Relaxed point defects in MgMoO4 (C2/m)

Each is one defect in a periodic cell, named by the atoms that it adds and removes. Nearby atoms may have rearranged, and its site needn't be the most stable one. Unless it was free, the lattice is the bulk crystal's, which may come from another functional.

One interstitial Be atom (BeMg16Mo16O64, charge -2, atomic moments summing to 1.8 μB), loosely relaxed in r2SCAN:
97
Lattice="-8.2762 0 -6.6548 2.0125 -9.2765 -6.7479 -2.0125 -9.2765 6.7479" pbc="T T T"
O -6.463 -7.867 -11.353
O -6.447 -10.688 -11.337
Mg -4.929 -9.29 -11.005
Mo -7.242 -11.62 -10.013
O -6.02 -5.947 -9.361
O -5.975 -12.574 -9.303
O -5.492 -9.316 -9.066
Mo -5.285 -9.319 -7.321
O 0.636 -9.256 -6.975
O -4.522 -4.629 -6.988
O -4.469 -13.914 -6.934
O -4.439 -10.774 -6.88
O -4.435 -7.865 -6.888
Mg -3.034 -12.306 -6.725
Mg -3.151 -6.301 -6.72
O -6.973 -12.481 -6.562
O -7 -6.028 -6.576
Mg -8.262 -1.609 -6.631
O -1.834 -10.69 -6.532
O -1.789 -7.788 -6.532
O -6.91 -15.367 -6.386
O -6.885 -9.285 -6.437
O -6.945 -3.157 -6.404
Mo -0.97 -9.254 -6.067
Mo -6.085 -13.878 -6.044
Mo -6.118 -4.637 -6.049
O -3.277 -12.496 -4.676
O -8.388 -7.8 -4.68
O -3.317 -6.069 -4.705
O -3.371 -3.222 -4.719
O -3.446 -15.312 -4.612
O -8.394 -10.68 -4.628
Mg -1.801 -4.611 -4.36
Mg -1.78 -13.928 -4.253
O -5.917 -13.751 -4.3
O -0.796 -9.276 -4.313
Mg -6.956 -9.204 -4.292
O -5.905 -4.736 -4.305
O -5.394 -10.595 -4.066
O -0.238 -5.948 -4.126
O -5.382 -1.341 -4.056
O -5.441 -17.226 -4.018
O -0.194 -12.652 -4.026
O -5.352 -7.923 -4.034
Mo -4.157 -11.6 -3.373
Mo 0.992 -6.929 -3.391
Mo -4.188 -16.261 -3.298
Mo -4.119 -6.921 -3.328
Mo -4.151 -2.35 -3.343
Mo -9.257 -7.025 -3.242
O -2.924 -10.619 -2.655
O -2.925 -17.242 -2.612
O -8.101 -12.522 -2.607
O -2.904 -7.931 -2.614
O -2.917 -1.37 -2.61
O -7.969 -6.047 -2.503
O -2.423 -4.632 -2.519
Mg -6.537 -13.856 -2.37
Mg -1.365 -9.276 -2.373
Mg -6.496 -4.699 -2.352
O -2.367 -13.947 -2.346
O -7.57 -9.115 -2.332
O 0.195 -10.705 -2.055
O 0.18 -7.831 -2.063
O -5.011 -15.317 -2
O -4.96 -12.502 -2.032
O -4.962 -6.074 -1.973
O -4.996 -3.248 -2.025
Mo -2.13 -4.418 -0.773
Mo -2.17 -13.899 -0.601
Mo -7.324 -9.264 -0.598
O -6.529 -10.773 -0.287
O -1.384 -9.302 -0.327
O -1.325 -12.448 -0.187
O -1.294 -15.31 -0.114
O -6.34 -7.924 -0.087
O -1.518 -6.147 -0.066
O -1.354 -2.989 -0.139
Mg -0.003 -16.874 0.009
Mg -5.163 -12.249 0.005
Mg -0.023 -10.887 -0.005
Mg -0.113 -7.539 -0.028
Mg -5.132 -6.33 0.073
O -3.801 -10.84 0.209
O -3.786 -13.92 0.283
O -8.901 -9.246 0.372
O -3.635 -4.998 0.511
O -3.616 -7.644 0.571
Mo -2.965 -9.375 0.728
Be -2.691 -6.356 0.93
O -2.692 -9.564 2.51
O -2.39 -6.193 2.501
O -2.277 -12.529 2.636
Mo -1.059 -11.508 3.339
Mg -3.35 -9.288 4.37
O -1.784 -10.669 4.766
O -1.933 -7.815 4.766

One interstitial Be atom (BeMg16Mo16O64, charge -1, atomic moments summing to 2.7 μB), loosely relaxed in r2SCAN:
97
Lattice="-8.2762 0 -6.6548 2.0125 -9.2765 -6.7479 -2.0125 -9.2765 6.7479" pbc="T T T"
O -6.454 -7.864 -11.358
O -6.454 -10.694 -11.346
Mg -4.929 -9.281 -11.006
Mo -7.235 -11.626 -10.014
O -5.958 -12.562 -9.297
O -6.031 -5.953 -9.347
O -5.527 -9.275 -9.077
Mo -5.319 -9.276 -7.334
O 0.627 -9.261 -6.97
O -4.526 -4.621 -6.975
O -4.47 -13.905 -6.936
O -4.462 -10.726 -6.899
O -4.47 -7.826 -6.899
Mg -3.145 -12.246 -6.703
Mg -3.157 -6.295 -6.724
Mg -8.274 -16.872 -6.646
O -6.97 -12.474 -6.556
Mg -8.26 -1.61 -6.638
O -1.825 -10.724 -6.507
O -1.83 -7.83 -6.548
O -6.981 -6.054 -6.534
O -6.918 -15.362 -6.412
O -6.908 -9.271 -6.432
O -6.988 -3.186 -6.425
Mo -0.976 -9.268 -6.078
Mo -6.094 -13.88 -6.046
Mo -6.119 -4.637 -6.04
O -3.286 -12.5 -4.679
O -8.406 -7.807 -4.663
O -3.316 -6.066 -4.694
O -3.336 -3.217 -4.671
O -3.417 -15.305 -4.631
O -8.416 -10.686 -4.622
Mg -1.781 -4.626 -4.373
O -5.931 -13.78 -4.301
Mg -6.963 -9.223 -4.277
O -0.791 -9.243 -4.334
O -5.887 -4.684 -4.296
Mg -1.788 -13.91 -4.246
O -5.391 -10.601 -4.071
O -0.225 -5.957 -4.137
O -5.412 -17.237 -4.024
O -0.178 -12.659 -4.047
O -5.366 -7.928 -4.045
O -5.413 -1.37 -4.014
Mo -4.157 -11.6 -3.363
Mo 0.998 -6.94 -3.393
Mo -4.174 -16.246 -3.311
Mo -4.131 -6.937 -3.335
Mo -4.144 -2.337 -3.323
Mo -9.262 -6.999 -3.239
O -2.914 -10.621 -2.66
O -2.914 -17.214 -2.608
O -8.1 -12.53 -2.584
O -2.91 -7.939 -2.619
O -2.924 -1.342 -2.6
O -7.96 -6.036 -2.517
O -2.345 -4.719 -2.483
Mg -6.535 -13.863 -2.365
Mg -1.363 -9.276 -2.383
O -2.371 -13.921 -2.347
O -7.543 -9.188 -2.317
Mg -6.481 -4.685 -2.349
O 0.189 -10.71 -2.068
O 0.168 -7.825 -2.064
O -5.011 -15.317 -2.01
O -4.969 -12.495 -2.027
O -4.952 -6.067 -1.981
O -4.915 -3.268 -1.972
Mo -2.113 -4.495 -0.755
Mo -2.174 -13.902 -0.603
Mo -7.315 -9.289 -0.58
O -1.382 -9.295 -0.33
O -1.327 -12.458 -0.168
O -6.532 -10.792 -0.209
O -1.369 -3.027 -0.208
O -1.309 -15.327 -0.132
O -6.34 -7.935 -0.09
Mg -5.154 -12.257 0.022
Mg -0.033 -10.897 -0.006
Mg -0.062 -7.588 -0.017
O -1.449 -6.119 -0.046
Mg -5.154 -6.334 0.059
O -3.801 -10.826 0.19
O -3.792 -13.922 0.282
O -8.905 -9.252 0.368
O -3.59 -7.603 0.509
O -3.605 -4.955 0.455
Mo -2.972 -9.361 0.709
Be -2.675 -6.36 0.927
O -2.738 -9.512 2.486
O -2.395 -6.17 2.48
O -2.28 -12.537 2.655
Mo -1.053 -11.521 3.353
Mg -3.353 -9.267 4.359
O -1.807 -10.664 4.754
O -1.925 -7.81 4.759

One interstitial Be atom (BeMg16Mo16O64, charge +1, atomic moments summing to 0.9 μB), loosely relaxed in r2SCAN:
97
Lattice="-8.2762 0 -6.6548 2.0125 -9.2765 -6.7479 -2.0125 -9.2765 6.7479" pbc="T T T"
O -6.444 -10.73 -11.342
O -6.385 -7.838 -11.312
Mg -4.892 -9.304 -10.993
Mo -7.269 -6.956 -10.012
O -6.121 -12.641 -9.269
O -6.1 -5.922 -9.236
O -5.465 -9.294 -9.052
Mo -5.289 -9.314 -7.309
O -4.502 -13.9 -6.974
O 0.653 -9.237 -6.972
O -4.423 -10.742 -6.855
O -4.533 -4.614 -6.918
O -4.494 -7.843 -6.814
Mg -3.089 -12.25 -6.689
Mg -8.254 -7.659 -6.693
Mg -3.155 -6.311 -6.717
Mg -8.234 -16.867 -6.599
O -6.945 -15.302 -6.468
O -1.786 -10.701 -6.485
O -1.834 -7.816 -6.521
O -7.007 -3.227 -6.542
O -6.949 -12.429 -6.447
O -6.904 -9.359 -6.429
Mo -0.954 -9.241 -6.066
Mo -6.088 -13.869 -6.016
O -6.896 -6.134 -5.916
Mo -6.064 -4.535 -5.946
O -3.35 -15.332 -4.677
O -8.263 -7.899 -4.686
O -3.323 -12.493 -4.639
O -8.554 -10.729 -4.648
O -3.391 -6.059 -4.63
O -3.243 -3.221 -4.627
Be -7.094 -6.838 -4.38
O -5.9 -13.87 -4.268
Mg -1.828 -13.918 -4.314
Mg -6.971 -9.463 -4.282
O -0.753 -9.214 -4.321
Mg -1.772 -4.647 -4.288
O -5.776 -4.26 -4.256
O -0.291 -12.571 -4.097
O -5.714 -7.706 -4.069
O -0.258 -6.029 -4.099
O -5.357 -17.222 -4.037
O -5.266 -10.502 -3.991
O -5.349 -1.342 -4.047
Mo 0.968 -11.621 -3.375
Mo -4.151 -16.208 -3.315
Mo -4.098 -11.59 -3.286
Mo -4.224 -6.967 -3.347
Mo -4.109 -2.313 -3.32
Mo -9.283 -11.605 -3.244
O -7.76 -6.074 -3.15
O -3.076 -8.077 -2.701
O -2.9 -17.164 -2.583
O -2.872 -1.293 -2.645
O -7.997 -12.52 -2.518
O -2.823 -10.686 -2.539
O -2.416 -14.004 -2.368
Mg -1.348 -9.283 -2.399
Mg -6.496 -13.886 -2.334
O -7.55 -9.46 -2.338
O -2.352 -4.692 -2.348
Mg -6.542 -4.589 -2.345
O 0.157 -10.693 -2.062
O -5.024 -15.324 -1.994
O -4.95 -12.464 -1.955
O 0.186 -7.871 -2.034
O -4.926 -6.004 -2.034
O -4.912 -3.187 -1.96
Mo -2.195 -13.963 -0.622
Mo -7.323 -9.303 -0.601
Mo -2.152 -4.65 -0.608
O -1.383 -9.235 -0.269
O -6.501 -7.803 -0.285
O -1.349 -12.503 -0.223
O -1.207 -6.054 -0.185
O -1.351 -3.168 -0.201
O -1.33 -15.381 -0.141
O -6.391 -10.678 -0.094
Mg -0.047 -10.965 -0.035
Mg -5.177 -6.284 0.042
Mg -0.039 -1.63 -0.003
Mg -5.055 -12.188 0.106
O -3.835 -7.808 0.16
O -3.792 -13.937 0.315
O -3.765 -4.668 0.292
O -8.897 -9.318 0.362
O -3.741 -10.655 0.525
Mo -2.913 -9.15 0.746
O -2.612 -8.839 2.483
O -2.289 -5.949 2.545
O -2.211 -12.647 2.733
Mo -1.175 -7.037 3.282
Mg -3.354 -9.207 4.393
O -1.886 -10.672 4.68
O -1.732 -7.809 4.817

One interstitial Be atom (BeMg32Mo32O128, charge +2), relaxed in r2SCAN:
193
Lattice="-4.0249 0 13.4957 8.2762 9.2765 6.6548 -8.2762 9.2765 -6.6548" pbc="T T T"
Mg -6.928 9.271 -4.246
O -5.351 7.946 -4.013
O -5.385 10.623 -4.041
Mo -4.112 6.961 -3.306
O -7.503 9.249 -2.304
O -4.956 12.512 -2.004
O -4.906 6.095 -1.923
Mo -2.184 4.611 -0.629
Mo -7.287 9.278 -0.564
Mo -2.152 13.918 -0.617
O -1.389 9.311 -0.269
O -1.307 3.193 -0.164
O -1.37 6.085 -0.215
O -6.454 10.741 -0.152
O -1.229 12.499 -0.176
O -1.331 15.38 -0.187
O -6.375 7.864 -0.127
Mg 0.015 1.654 0.013
Mg -5.165 12.284 0.028
Mg -0.023 16.923 -0.001
Mg -5.075 6.347 0.111
O -3.792 10.745 0.234
O -3.78 4.622 0.304
O -8.892 9.265 0.349
O -3.756 13.908 0.291
O -3.743 7.925 0.636
Mo -2.869 9.405 0.786
O -0.043 10.63 1.918
O -0.276 7.81 1.992
O -0.179 1.387 2.052
O -5.341 6.01 2.106
O -5.333 12.496 2.077
O -0.166 17.07 2.066
Be 1.165 11.686 2.222
O 2.377 4.668 2.361
Mg 1.325 9.048 2.355
Mg -3.869 13.946 2.427
O 2.488 14.245 2.414
Mg -3.809 4.589 2.46
Mg -8.939 9.271 2.493
O -2.479 9.765 2.536
O -2.267 3.259 2.646
O 2.503 10.852 2.588
O -2.301 12.536 2.646
O -2.27 15.21 2.646
O -2.263 5.927 2.727
O -7.389 7.912 2.699
O 3.035 8.075 2.651
O -7.37 10.595 2.716
Mo -1.14 11.445 3.255
Mo 4.026 11.577 3.299
Mo -1.009 2.303 3.368
Mo -6.143 6.949 3.42
Mo -1.025 6.934 3.392
Mo -6.147 11.601 3.421
Mo -1.026 16.178 3.378
O 0.409 12.424 3.511
O 0.224 3.315 4.057
O 0.25 6.005 4.109
O -4.872 7.953 4.064
O -4.881 10.64 4.136
O 0.164 15.141 4.127
Mg 1.788 4.634 4.298
O 0.667 9.216 4.264
O -4.418 4.588 4.391
O -9.516 9.255 4.442
Mg -3.388 9.292 4.386
O -4.376 13.895 4.381
Mg 1.814 14.033 4.36
O 3.32 6.078 4.641
O 3.337 12.544 4.619
O -1.819 1.408 4.712
O -1.869 7.899 4.669
O -6.982 12.501 4.738
O -1.837 17.115 4.678
O -6.955 6.062 4.77
O -1.741 10.85 4.787
Mo 0.929 9.29 6.014
Mo -4.201 4.622 6.132
Mo -4.18 13.919 6.129
Mo -9.324 9.255 6.185
O 1.764 4.66 6.437
O 6.896 9.291 6.398
O 1.782 10.762 6.363
O 1.778 13.921 6.435
O -3.353 6.084 6.532
O 1.814 7.878 6.474
O -3.353 9.337 6.486
O -3.332 3.194 6.579
O -8.484 7.8 6.636
O -8.463 10.694 6.619
O -3.329 12.482 6.597
O -3.318 15.36 6.556
Mg 3.122 6.32 6.689
Mg -2.027 7.621 6.741
Mg 3.119 12.264 6.721
Mg -2.01 16.907 6.745
Mg -1.996 1.663 6.751
Mg -7.091 6.343 6.812
O 4.432 10.734 6.849
Mg -1.995 10.987 6.828
Mg -7.17 12.266 6.79
O -0.689 3.213 6.925
O -0.698 6.103 6.918
O -5.803 7.881 6.943
O 4.442 7.852 6.894
O -0.673 12.524 6.858
O -0.657 15.401 6.936
O -0.638 9.301 6.981
O -5.821 10.762 6.962
O -5.781 13.921 7.048
O -5.81 4.614 7.061
O -10.93 9.255 7.103
Mo 5.292 9.299 7.319
Mo 0.159 4.659 7.36
Mo -4.963 9.327 7.401
Mo 0.178 13.948 7.366
O 2.937 6.066 8.725
O 2.93 12.489 8.742
O -2.185 1.42 8.802
O -2.201 7.892 8.779
O -2.128 10.749 8.834
O -7.338 12.507 8.839
O -2.197 17.143 8.791
O -7.276 6.084 8.858
O 0.357 4.656 9.104
O -4.77 9.322 9.144
Mg -0.647 9.27 9.138
O 5.498 9.318 9.059
O 0.338 13.9 9.114
Mg -5.787 4.652 9.194
Mg -5.8 13.915 9.186
O 0.891 10.613 9.328
O -4.286 3.281 9.39
O -4.24 5.974 9.388
O 0.88 7.942 9.355
O -4.24 12.584 9.424
O -4.247 15.251 9.418
Mo -3.031 2.322 10.117
Mo -3.014 6.972 10.104
Mo 2.123 6.964 10.069
Mo -2.999 11.619 10.149
Mo 2.105 11.6 10.077
Mo -3.006 16.24 10.125
Mo -8.165 11.602 10.163
O -1.805 3.322 10.829
O -1.767 6.009 10.826
O 3.371 7.942 10.775
O 3.341 10.622 10.798
O -1.754 15.267 10.837
O -6.913 7.945 10.926
O -6.921 10.623 10.881
Mg -0.232 4.649 11.045
Mg 4.913 9.29 11.007
O -1.823 12.608 10.967
O -6.4 4.57 11.121
Mg -5.384 9.285 11.063
O -1.211 9.286 11.09
O -6.379 13.911 11.14
Mg -0.226 13.936 11.052
O 1.311 6.058 11.399
O -3.863 7.868 11.424
O -3.837 10.674 11.437
O 1.245 12.486 11.405
O -3.862 1.426 11.452
O -3.824 17.137 11.461
Mo -1.037 9.245 12.833
O -0.248 4.644 13.193
O 4.899 9.28 13.151
O -0.289 13.915 13.236
O -0.182 7.81 13.274
Mg 1.14 6.284 13.445
Mg -4.046 7.562 13.437
O -0.238 10.706 13.35
Mg -4.01 10.904 13.392
Mg 1.123 12.225 13.425
O 2.454 7.829 13.642
O 2.426 10.713 13.638
O -2.743 15.306 13.625
O -2.682 3.174 13.699
O -2.725 6.066 13.665
O -2.66 9.204 13.715
Mo -1.849 4.635 14.115
Mo 3.301 9.277 14.075
O -2.685 12.402 14.233
Mo -1.813 13.992 14.208
O 0.951 6.062 15.505
O 0.833 12.485 15.516
O 3.489 9.29 15.822
Mo 0.176 6.971 16.847
O 1.142 10.462 17.43
O 1.456 7.863 17.597
Mg 2.937 9.259 17.762
